Relaxed crystal structures

AgMnO3 (R-3), relaxed in r2SCAN:
{"group": "R-3", "cell": {"a": 4.993, "c": 15.498}, "sites": [["Ag", "6c", 0, 0, 0.3615], ["Mn", "6c", 0, 0, 0.1617], ["O", "18f", 0.3262, 0.0479, 0.2346]]}
